Relaxed structures: BiInO3/AgTaO3 on NdScO3(001)

Each layer is strained to the substrate's lattice, and an alloy is one ordered cell. In a superlattice, the layers' middles were held while the interfaces relaxed.

Bulk BiInO3, strained in its (001) plane, started from a⁻a⁻c⁻ tilts (BiInO3), relaxed in r2SCAN:
{"group": "Imma", "cell": {"a": 5.683, "b": 8.511, "c": 5.683}, "sites": [["Bi", "4e", 0, 0.25, 0.9674], ["In", "4b", 0, 0, 0.5], ["O", "4e", 0, 0.25, 0.3792], ["O", "8g", 0.25, 0.0783, 0.75]]}

A superlattice of the two layers (11 Ag, 13 Bi, 13 In, 72 O and 11 Ta atoms), relaxed in r2SCAN:
120
Lattice="5.683 0 0 0 5.683 0 0 0 48.5392" pbc="T T T"
In 2.867 2.821 -0.003
Ta 5.614 5.65 0.036
O 4.79 3.829 0.117
O 3.988 0.919 0.212
O 0.398 5.677 1.911
Ag 0.019 2.709 1.987
O 2.422 2.909 2.011
Ag 2.823 5.544 1.985
O 4.35 1.469 3.623
O 4.223 4.315 3.647
Ta 2.857 2.659 3.864
Ta 0.006 5.509 3.911
O 1.527 1.298 4.138
O 1.333 4.169 4.166
O 5.327 0.032 5.822
Ag 0.014 2.775 5.844
O 3.194 2.866 5.828
Ag 2.821 5.613 5.849
O 1.422 1.42 7.532
O 1.42 4.261 7.532
Ta 0 0 7.767
Ta 2.841 2.841 7.767
O 4.263 1.422 8.002
O 4.261 4.263 8.002
O 0.35 0 9.709
Ag 2.864 0 9.709
O 2.491 2.841 9.709
Ag 5.661 2.842 9.709
O 4.263 1.422 11.415
O 4.261 4.263 11.415
Ta 0 0 11.65
Ta 2.841 2.841 11.65
O 1.422 1.42 11.885
O 1.42 4.261 11.885
Ag 2.819 0 13.592
O 5.333 0 13.592
Ag 0.022 2.841 13.592
O 3.192 2.842 13.592
O 1.489 1.335 15.268
O 1.344 4.174 15.283
Ta 0.009 0.144 15.535
Ta 2.828 2.983 15.52
O 4.356 1.5 15.771
O 4.157 4.338 15.775
Ag 2.829 0.074 17.423
Ag 5.667 2.897 17.445
O 2.455 2.726 17.454
O 0.363 5.608 17.459
O 4.2 1.305 19.147
O 4.279 4.175 19.075
Ta 5.632 0.089 19.41
Ta 2.835 2.978 19.368
O 1.362 1.394 19.7
O 1.49 4.275 19.651
O 3.278 2.671 21.278
O 5.268 5.448 21.289
Ag 5.658 2.991 21.447
Bi 2.714 0.412 21.606
O 1.23 1.623 22.78
O 1.894 4.734 23.265
In 2.827 2.895 23.436
In 5.668 5.655 23.421
O 3.824 1.027 23.611
O 4.549 3.975 24.11
Bi 2.809 5.415 25.394
O 0.669 0.237 25.525
Bi 5.591 2.647 25.643
O 2.161 3.139 25.579
O 4.03 1.22 26.968
O 4.758 3.886 27.238
In 0.015 0.039 27.624
In 2.877 2.858 27.648
O 1.071 1.802 28.143
O 1.884 4.68 28.117
Bi 2.777 0.226 29.746
O 3.583 2.646 29.734
Bi 0.063 3.085 29.706
O 4.964 5.492 29.717
O 1.015 1.786 31.307
O 1.827 4.627 31.307
In 0 0 31.813
In 2.841 2.841 31.813
O 3.856 1.056 32.319
O 4.668 3.897 32.319
O 0.725 0.209 33.904
Bi 5.623 2.621 33.904
O 2.116 3.05 33.904
Bi 2.901 5.463 33.904
O 3.856 1.056 35.489
O 4.668 3.897 35.489
In 0 0 35.994
In 2.841 2.841 35.994
O 1.015 1.786 36.5
O 1.827 4.627 36.5
Bi 2.782 0.22 38.085
O 3.567 2.633 38.085
Bi 0.06 3.062 38.085
O 4.958 5.474 38.085
O 1.01 1.781 39.668
O 1.826 4.618 39.669
In 2.839 2.829 40.18
In 0 5.675 40.178
O 3.855 1.043 40.694
O 4.664 3.89 40.694
O 0.739 0.2 42.261
Bi 5.618 2.606 42.257
O 2.125 3.018 42.275
Bi 2.899 5.443 42.293
O 3.931 1.04 43.842
O 4.734 3.823 43.923
In 2.855 2.803 44.368
In 0.025 5.655 44.37
O 1.851 4.59 44.801
O 1.226 1.583 45.024
Bi 2.673 0.218 46.426
O 3.501 2.599 46.46
O 5.124 5.409 46.509
Bi 5.672 3.093 46.556
O 1.102 1.475 48.017
O 1.606 4.484 47.951
